Relaxed crystal structures

AcRhGe (P4/nmm), relaxed in r2SCAN:
{"group": "P4/nmm", "origin": 2, "cell": {"a": 4.208, "c": 8.603}, "sites": [["Ac", "2c", 0.25, 0.25, 0.7008], ["Rh", "2a", 0.75, 0.25, 0], ["Ge", "2c", 0.25, 0.25, 0.1584]]}

La3Rh4Ge4 (I4/mmm), relaxed in r2SCAN:
{"group": "I4/mmm", "cell": {"a": 4.196, "c": 25.745}, "sites": [["La", "2a", 0, 0, 0], ["La", "4e", 0, 0, 0.3017], ["Rh", "8g", 0, 0.5, 0.1033], ["Ge", "4e", 0, 0, 0.4475], ["Ge", "4e", 0, 0, 0.1567]]}

La3Rh4Ge4 (I4/mmm), relaxed in PBEsol:
{"group": "I4/mmm", "cell": {"a": 4.153, "c": 25.249}, "sites": [["La", "2a", 0, 0, 0], ["La", "4e", 0, 0, 0.3015], ["Rh", "8g", 0, 0.5, 0.1049], ["Ge", "4e", 0, 0, 0.4481], ["Ge", "4e", 0, 0, 0.1594]]}

CaLaRh2Ge2 (P4/nmm), relaxed in r2SCAN:
{"group": "P4/nmm", "origin": 2, "cell": {"a": 4.203, "c": 14.241}, "sites": [["La", "2c", 0.25, 0.25, 0.091], ["Ca", "2c", 0.25, 0.25, 0.5865], ["Rh", "4f", 0.75, 0.25, 0.2569], ["Ge", "2c", 0.25, 0.25, 0.3562], ["Ge", "2c", 0.25, 0.25, 0.838]]}
